Relaxed structures: Pm-3m HfRu(100) on P4/mmm Ba2Nb5O9(001)

8 cells of HfRu(100) on 5 of Ba2Nb5O9(001), with [01-1] along [120]; the film is strained by +2.4% and +2.4% in the plane and −0.8% along its normal. The learned potential PET-MAD placed the film on the substrate, for up to three pairs of terminations. DFT then relaxed up to 6 Å on each side of the interface, with the rest of the substrate held and the rest of the film rigid, and the same atoms of each slab alone.

The interface (10 Ba, 32 Hf, 25 Nb, 45 O and 32 Ru atoms), relaxed in r2SCAN+rVV10:
144
Lattice="4.1681 8.3361 0 -8.3361 4.1681 0 0 0 38.4" pbc="T T F"
O -2.09 2.077 7.479
O -6.258 6.245 7.479
O -2.09 6.245 7.479
O 2.078 6.245 7.479
O -2.09 10.414 7.479
Ba -8.329 4.166 7.611
Ba -4.161 4.166 7.611
Ba 0.007 4.166 7.611
Ba -4.161 8.334 7.611
Ba 0.007 8.334 7.611
O -0.001 2.082 9.44
O -6.25 4.165 9.441
O -2.082 4.165 9.441
O -4.169 6.25 9.44
O -0.001 6.25 9.44
O -6.25 8.332 9.441
O -2.082 8.332 9.441
O 2.086 8.332 9.441
O -4.169 10.418 9.44
O -0.001 10.418 9.44
Nb -2.084 2.082 9.457
Nb -6.252 6.25 9.457
Nb -2.084 6.25 9.457
Nb 2.084 6.25 9.457
Nb -2.084 10.418 9.457
O -2.086 2.081 11.431
O -6.254 6.249 11.431
O -2.086 6.249 11.431
O 2.082 6.249 11.431
O -2.086 10.417 11.431
Ba -8.335 4.167 11.58
Ba -4.167 4.167 11.58
Ba 0.001 4.167 11.58
Ba -4.167 8.335 11.58
Ba 0.001 8.335 11.58
O 0 2.083 13.414
O -2.083 8.335 13.414
O -4.164 2.082 13.476
O -6.251 4.163 13.476
O -2.083 4.17 13.476
O 2.081 4.171 13.487
O -4.171 6.251 13.476
O 0.005 6.255 13.486
O 2.09 8.33 13.486
O -4.172 10.415 13.487
Nb -2.083 2.083 13.588
Nb -6.253 6.25 13.588
Nb -2.085 6.251 13.588
Nb 2.084 6.25 13.589
Nb -2.083 10.418 13.588
Nb 0.001 2.083 15.528
Nb -2.083 8.335 15.528
Nb -6.254 4.168 15.588
O -4.167 4.167 15.599
Nb -2.08 4.165 15.587
O 0.003 4.177 15.567
Nb 2.08 4.187 15.598
Nb -4.165 6.253 15.588
Nb 0.021 6.256 15.597
O -4.177 8.337 15.568
O 0.011 8.332 15.567
Nb 2.09 8.315 15.597
Nb -4.186 10.414 15.598
Nb -0.001 10.416 15.587
O -4.169 12.492 15.568
Nb -2.075 2.047 17.555
O 0.001 2.082 17.563
Nb -6.259 6.287 17.555
Nb -2.046 6.259 17.555
O -2.083 8.335 17.563
Nb -2.118 10.411 17.556
O -2.019 4.135 17.724
O -6.313 4.199 17.725
O -4.135 6.314 17.724
O -0.03 10.356 17.724
O 1.925 4.162 17.763
Nb 2.086 6.251 17.794
O -0.003 6.413 17.762
O 2.247 8.34 17.763
O -4.162 10.259 17.764
Hf -1.931 3.646 19.866
Hf 1.353 3.924 19.881
Hf -6.396 4.689 19.867
Hf -3.642 6.4 19.866
Hf -0.24 6.988 19.879
Hf 2.825 8.581 19.878
Hf -3.919 9.683 19.881
Hf -0.517 10.272 19.866
Ru -4.162 4.168 21.419
Ru 2.09 6.253 21.36
Ru 0.007 2.084 21.476
Ru -2.078 8.336 21.476
Ru -0.947 5.229 21.589
Ru -5.223 7.383 21.589
Ru 1.068 9.291 21.589
Ru -3.207 11.442 21.589
Hf -2.066 3.114 23.117
Hf 1.058 4.173 23.131
Hf -6.255 5.222 23.117
Hf -3.106 6.263 23.116
Hf 0.012 7.285 23.13
Hf 3.124 8.331 23.13
Hf -4.165 9.387 23.131
Hf -1.047 10.409 23.117
Ru 0.008 2.084 24.679
Ru -4.16 4.168 24.658
Ru -1.04 5.21 24.69
Ru 2.092 6.252 24.669
Ru -5.203 7.288 24.69
Ru -2.076 8.336 24.679
Ru 1.05 9.384 24.69
Ru -3.112 11.461 24.69
Hf -2.076 3.126 26.331
Hf 1.05 4.168 26.331
Hf -6.244 5.21 26.331
Hf -3.118 6.252 26.331
Hf 0.008 7.294 26.331
Hf 3.134 8.336 26.331
Hf -4.16 9.378 26.331
Hf -1.034 10.42 26.331
Ru 0.009 2.081 27.842
Ru -4.16 4.165 27.842
Ru -1.033 5.207 27.842
Ru 2.092 6.249 27.842
Ru -5.202 7.291 27.842
Ru -2.075 8.333 27.842
Ru 1.05 9.375 27.842
Ru -3.118 11.459 27.842
Hf -2.075 3.123 29.58
Hf 1.051 4.165 29.58
Hf -6.243 5.207 29.58
Hf -3.117 6.249 29.58
Hf 0.009 7.291 29.58
Hf 3.135 8.333 29.58
Hf -4.159 9.375 29.58
Hf -1.033 10.417 29.58
Ru 0.007 2.079 30.858
Ru -4.161 4.163 30.858
Ru -1.035 5.205 30.858
Ru 2.091 6.247 30.858
Ru -5.203 7.289 30.858
Ru -2.077 8.331 30.858
Ru 1.049 9.373 30.858
Ru -3.119 11.457 30.858

The strained slab of Pm-3m HfRu(100) alone (32 Hf and 32 Ru atoms), relaxed in r2SCAN+rVV10:
64
Lattice="4.1681 8.3361 0 -8.3361 4.1681 0 0 0 24" pbc="T T F"
Hf -6.24 5.216 6.644
Hf -3.112 6.252 6.643
Hf 0.012 7.3 6.644
Hf 3.14 8.336 6.643
Hf -2.075 3.124 6.65
Hf 1.05 4.172 6.651
Hf -4.159 9.376 6.65
Hf -1.034 10.424 6.651
Ru -1.039 5.235 7.992
Ru -5.185 7.279 7.99
Ru 1.067 9.363 7.991
Ru -3.123 11.487 7.992
Ru 0.011 2.112 8.061
Ru -4.151 4.151 8.06
Ru 2.101 6.235 8.06
Ru -2.073 8.364 8.061
Hf -2.069 3.132 9.764
Hf 1.056 4.174 9.764
Hf -6.238 5.216 9.765
Hf -3.111 6.258 9.764
Hf 0.014 7.3 9.765
Hf 3.141 8.342 9.764
Hf -4.153 9.384 9.764
Hf -1.028 10.426 9.764
Ru 0.014 2.089 11.267
Ru -4.154 4.174 11.267
Ru -1.028 5.217 11.258
Ru 2.098 6.258 11.266
Ru -5.195 7.298 11.258
Ru -2.07 8.341 11.267
Ru 1.057 9.382 11.258
Ru -3.112 11.469 11.258
Hf -2.07 3.132 12.95
Hf 1.056 4.174 12.95
Hf -6.238 5.216 12.95
Hf -3.112 6.258 12.95
Hf 0.014 7.3 12.95
Hf 3.14 8.342 12.95
Hf -4.154 9.384 12.95
Hf -1.028 10.426 12.95
Ru 0.015 2.087 14.461
Ru -4.154 4.171 14.461
Ru -1.028 5.213 14.461
Ru 2.099 6.255 14.461
Ru -5.196 7.297 14.461
Ru -2.069 8.339 14.461
Ru 1.056 9.381 14.461
Ru -3.112 11.465 14.461
Hf -2.069 3.13 16.199
Hf 1.057 4.172 16.199
Hf -6.237 5.214 16.199
Hf -3.111 6.256 16.199
Hf 0.015 7.298 16.199
Hf 3.141 8.34 16.199
Hf -4.153 9.382 16.199
Hf -1.027 10.424 16.199
Ru 0.013 2.085 17.478
Ru -4.155 4.169 17.478
Ru -1.029 5.211 17.478
Ru 2.097 6.253 17.478
Ru -5.197 7.295 17.478
Ru -2.071 8.337 17.478
Ru 1.055 9.379 17.478
Ru -3.113 11.463 17.478

The interface (10 Ba, 32 Hf, 25 Nb, 45 O and 32 Ru atoms), relaxed in r2SCAN+rVV10:
144
Lattice="4.1681 8.3361 0 -8.3361 4.1681 0 0 0 38.4" pbc="T T F"
O -2.09 2.077 7.563
O -6.258 6.245 7.563
O -2.09 6.245 7.563
O 2.078 6.245 7.563
O -2.09 10.414 7.563
Ba -8.329 4.166 7.694
Ba -4.161 4.166 7.694
Ba 0.007 4.166 7.694
Ba -4.161 8.334 7.694
Ba 0.007 8.334 7.694
Nb -2.084 2.082 9.54
O -0.001 2.082 9.524
O -6.25 4.165 9.524
O -2.082 4.165 9.524
Nb -6.252 6.25 9.54
O -4.169 6.25 9.524
Nb -2.084 6.25 9.54
O -0.001 6.25 9.524
Nb 2.084 6.25 9.54
O -6.25 8.332 9.524
O -2.082 8.332 9.524
O 2.086 8.332 9.524
O -4.169 10.418 9.524
Nb -2.084 10.418 9.54
O -0.001 10.418 9.524
O -2.086 2.081 11.514
O -6.254 6.249 11.514
O -2.086 6.249 11.514
O 2.082 6.249 11.514
O -2.086 10.417 11.514
Ba -8.335 4.167 11.663
Ba -4.167 4.167 11.663
Ba 0.001 4.167 11.663
Ba -4.167 8.335 11.663
Ba 0.001 8.335 11.663
O -4.169 2.086 13.523
O 0 2.08 13.523
O -6.252 4.166 13.498
O -2.081 4.167 13.523
O 0 6.251 13.498
O 2.081 8.334 13.523
O -4.164 6.263 13.57
O -6.239 8.33 13.57
O -2.096 8.339 13.57
O -4.173 10.406 13.57
Nb -2.084 2.082 13.667
Nb 2.091 6.247 13.678
Nb -6.249 6.257 13.678
Nb -2.091 6.254 13.678
Nb -2.088 10.411 13.678
Nb -4.165 2.092 15.639
Nb -0.003 2.072 15.639
Nb -6.252 4.167 15.629
O -4.156 4.168 15.626
Nb -2.074 4.165 15.639
O 0.002 4.155 15.627
Nb 0 6.25 15.629
O -0.002 8.346 15.627
Nb 2.074 8.338 15.639
O 4.157 8.332 15.627
Nb 2.078 4.162 15.723
Nb -4.163 6.244 15.723
O -4.168 8.335 15.695
Nb -2.077 8.34 15.723
Nb -4.172 10.425 15.723
O -6.252 4.166 17.634
O 0.001 6.251 17.634
O -0.041 1.903 17.727
O -4.126 2.261 17.727
O -1.905 4.125 17.727
Nb -6.316 6.223 17.732
Nb -2.056 6.186 17.732
Nb 2.058 6.315 17.733
O 1.905 8.376 17.727
Nb -2.018 10.446 17.733
O 2.035 4.188 17.793
O -4.189 6.201 17.794
O -2.033 8.313 17.794
O -4.146 10.47 17.794
Nb -2.083 2.082 18.129
Ru -0.051 1.179 19.84
Ru -4.115 2.987 19.84
Ru -1.179 4.114 19.841
Ru 1.181 8.387 19.84
Ru 2.1 5.015 19.947
Ru -5.015 6.266 19.947
Ru -2.099 7.487 19.947
Ru -3.319 10.403 19.947
Hf -6.251 4.167 21.147
Hf 0.001 6.251 21.147
Hf 1.016 3.087 21.235
Hf -3.087 5.182 21.235
Hf 3.09 7.32 21.235
Hf -1.014 9.414 21.235
Hf -2.083 2.083 21.29
Hf -4.167 8.335 21.333
Ru 0.007 1.027 22.906
Ru -4.173 3.138 22.906
Ru -1.027 4.172 22.906
Ru 2.073 5.221 22.926
Ru -5.221 6.239 22.927
Ru -2.071 7.28 22.926
Ru 1.03 8.329 22.906
Ru -3.112 10.431 22.927
Hf 1.046 3.127 24.438
Hf -6.251 4.166 24.417
Hf -3.127 5.211 24.438
Hf 0.001 6.251 24.417
Hf 3.13 7.29 24.438
Hf -1.043 9.374 24.438
Hf -2.083 2.083 24.457
Hf -4.167 8.335 24.462
Ru 0.001 1.04 26.069
Ru -4.167 3.124 26.069
Ru -1.041 4.166 26.069
Ru 2.086 5.208 26.069
Ru -5.209 6.25 26.069
Ru -2.083 7.292 26.069
Ru 1.043 8.334 26.069
Ru -3.125 10.418 26.069
Hf -2.08 2.083 27.64
Hf 1.046 3.125 27.64
Hf -6.248 4.167 27.64
Hf -3.122 5.209 27.64
Hf 0.004 6.251 27.64
Hf 3.13 7.293 27.64
Hf -4.164 8.335 27.64
Hf -1.038 9.377 27.64
Ru 0 1.037 29.322
Ru -4.168 3.121 29.322
Ru -1.042 4.163 29.322
Ru 2.084 5.205 29.322
Ru -5.21 6.247 29.322
Ru -2.084 7.289 29.322
Ru 1.042 8.331 29.322
Ru -3.126 10.415 29.322
Hf -2.081 2.084 30.785
Hf 1.045 3.126 30.785
Hf -6.249 4.168 30.785
Hf -3.123 5.21 30.785
Hf 0.003 6.252 30.785
Hf 3.129 7.294 30.785
Hf -4.165 8.336 30.785
Hf -1.039 9.378 30.785

The strained slab of Pm-3m HfRu(100) alone (32 Hf and 32 Ru atoms), relaxed in r2SCAN+rVV10:
64
Lattice="4.1681 8.3361 0 -8.3361 4.1681 0 0 0 24" pbc="T T F"
Ru 0.004 1.035 6.646
Ru -4.171 3.123 6.644
Ru -1.038 4.168 6.637
Ru 2.093 5.215 6.645
Ru -5.209 6.253 6.643
Ru -2.082 7.302 6.643
Ru 1.047 8.336 6.646
Ru -3.124 10.422 6.649
Hf -2.08 2.087 7.864
Hf 1.045 3.128 7.863
Hf -6.248 4.17 7.87
Hf -3.122 5.211 7.861
Hf 0.002 6.252 7.863
Hf 3.129 7.296 7.872
Hf -4.165 8.336 7.869
Hf -1.038 9.379 7.87
Ru 0.003 1.045 9.612
Ru -4.164 3.128 9.611
Ru -1.039 4.17 9.61
Ru 2.086 5.211 9.612
Ru -5.207 6.254 9.611
Ru -2.081 7.295 9.611
Ru 1.045 8.338 9.612
Ru -3.122 10.421 9.614
Hf -2.081 2.086 11.075
Hf 1.045 3.128 11.075
Hf -6.249 4.17 11.077
Hf -3.123 5.212 11.074
Hf 0.003 6.254 11.075
Hf 3.129 7.296 11.078
Hf -4.165 8.338 11.076
Hf -1.039 9.38 11.077
Ru 0.003 1.044 12.731
Ru -4.165 3.128 12.731
Ru -1.039 4.17 12.731
Ru 2.087 5.212 12.731
Ru -5.207 6.254 12.731
Ru -2.081 7.296 12.731
Ru 1.045 8.338 12.731
Ru -3.123 10.422 12.731
Hf -2.079 2.087 14.302
Hf 1.047 3.129 14.302
Hf -6.247 4.171 14.302
Hf -3.121 5.213 14.302
Hf 0.005 6.255 14.302
Hf 3.131 7.297 14.302
Hf -4.163 8.339 14.302
Hf -1.037 9.381 14.302
Ru 0.002 1.04 15.984
Ru -4.166 3.124 15.984
Ru -1.04 4.166 15.984
Ru 2.086 5.208 15.984
Ru -5.208 6.25 15.984
Ru -2.082 7.292 15.984
Ru 1.044 8.334 15.984
Ru -3.124 10.418 15.984
Hf -2.079 2.087 17.447
Hf 1.046 3.129 17.447
Hf -6.248 4.171 17.447
Hf -3.122 5.213 17.447
Hf 0.004 6.255 17.447
Hf 3.13 7.297 17.447
Hf -4.164 8.339 17.447
Hf -1.038 9.381 17.447

The interface (10 Ba, 32 Hf, 25 Nb, 45 O and 32 Ru atoms), relaxed in r2SCAN+rVV10:
144
Lattice="4.1681 8.3361 0 -8.3361 4.1681 0 0 0 38.4" pbc="T T F"
O -4.167 2.089 7.471
O 0.001 2.089 7.471
O -6.254 4.17 7.468
O -2.086 4.17 7.468
O 2.082 4.17 7.468
O -4.167 6.257 7.471
O 0.001 6.257 7.471
O -2.086 8.338 7.468
O 2.082 8.338 7.468
O -4.167 10.425 7.471
Nb -2.077 2.091 7.586
Nb -6.245 6.259 7.586
Nb -2.078 6.259 7.586
Nb 2.091 6.259 7.586
Nb -2.078 10.427 7.586
Nb -4.167 2.083 9.525
Nb 0.001 2.083 9.525
Nb -6.249 4.161 9.526
Nb -2.081 4.161 9.526
Nb -4.167 6.251 9.525
Nb 0.001 6.251 9.525
Nb -6.249 8.329 9.526
Nb -2.081 8.329 9.526
Nb 2.087 8.329 9.526
Nb -4.167 10.419 9.525
O -8.334 4.167 9.632
O -4.166 4.167 9.632
O 0.002 4.167 9.632
O -4.166 8.335 9.632
O 0.002 8.335 9.632
Nb -2.082 2.085 11.584
Nb -6.25 6.253 11.584
Nb -2.082 6.253 11.584
Nb 2.086 6.253 11.584
Nb -2.082 10.421 11.584
O -4.168 2.084 11.696
O 0 2.084 11.696
O -6.252 4.168 11.696
O -2.084 4.168 11.696
O 2.084 4.168 11.696
O -4.168 6.252 11.696
O 0 6.252 11.696
O -2.084 8.336 11.696
O 2.084 8.336 11.696
O -4.168 10.42 11.696
Ba -0.005 0.003 13.646
Ba -4.169 4.163 13.646
Ba 0.003 4.174 13.646
Ba -4.161 8.335 13.646
Ba 0.001 8.337 13.648
O -2.099 2.112 13.707
O -2.066 6.228 13.707
O -6.251 6.254 13.685
O 2.111 6.271 13.707
O -2.109 10.405 13.707
O -4.199 2.1 15.627
O 0.033 6.238 15.627
O -2.098 8.305 15.627
O 2.1 8.37 15.627
Nb -2.093 2.103 15.715
O -0.026 2.103 15.685
O -6.269 4.143 15.685
O -2.083 4.169 15.676
O -4.14 6.235 15.685
Nb -2.072 6.235 15.715
Nb -6.251 6.253 15.71
Nb 2.103 6.263 15.715
O -6.233 8.364 15.685
O -4.167 10.421 15.676
Nb -2.101 10.41 15.715
O -2.281 2.098 17.633
O -1.886 6.241 17.633
O -6.25 6.254 17.551
O 2.097 6.451 17.633
Ba 0.001 8.337 17.591
O -2.096 10.224 17.633
Ba -0.044 0.053 17.667
Ba -4.219 4.123 17.667
Ba 0.054 4.215 17.668
Ba -4.121 8.284 17.667
Ru -2.936 2.073 19.922
Ru -1.234 6.268 19.921
Ru 2.07 7.106 19.922
Ru -2.072 9.571 19.921
Ru 0.018 3.063 20.167
Ru -7.23 4.191 20.167
Ru -4.189 5.278 20.167
Ru -5.277 8.319 20.167
Hf -0.001 8.338 21.205
Hf -1.081 0.972 21.324
Hf -5.138 3.09 21.324
Hf -2.086 4.171 21.315
Hf 0.968 5.251 21.324
Hf -3.089 7.37 21.324
Hf -4.169 10.423 21.315
Hf -6.253 6.255 21.438
Ru -3.123 2.072 23.013
Ru -1.047 6.269 23.013
Ru 2.068 7.293 23.013
Ru -2.071 9.385 23.013
Ru -0.017 3.123 23.073
Ru -7.29 4.155 23.073
Ru -4.154 5.218 23.073
Ru -5.217 8.354 23.073
Hf -1.045 1.04 24.53
Hf -5.207 3.127 24.53
Hf -2.085 4.17 24.529
Hf 1.036 5.214 24.53
Hf -3.126 7.301 24.53
Hf -0.001 8.338 24.499
Hf -4.169 10.423 24.529
Hf -6.253 6.255 24.562
Ru -3.127 2.086 26.175
Ru -0.001 3.128 26.175
Ru -7.295 4.17 26.175
Ru -4.169 5.213 26.175
Ru -1.043 6.255 26.175
Ru 2.083 7.297 26.175
Ru -5.211 8.338 26.175
Ru -2.085 9.38 26.175
Hf -1.041 1.046 27.746
Hf -5.209 3.13 27.746
Hf -2.083 4.172 27.746
Hf 1.043 5.214 27.746
Hf -6.251 6.256 27.746
Hf -3.125 7.298 27.746
Hf 0.001 8.34 27.746
Hf -4.167 10.424 27.746
Ru -3.128 2.083 29.428
Ru -0.002 3.125 29.428
Ru -7.296 4.167 29.428
Ru -4.17 5.209 29.428
Ru -1.044 6.251 29.428
Ru 2.082 7.293 29.428
Ru -5.212 8.335 29.428
Ru -2.086 9.377 29.428
Hf -1.042 1.046 30.892
Hf -5.21 3.13 30.892
Hf -2.084 4.172 30.892
Hf 1.042 5.214 30.892
Hf -6.252 6.256 30.892
Hf -3.126 7.298 30.892
Hf 0 8.34 30.892
Hf -4.168 10.424 30.892
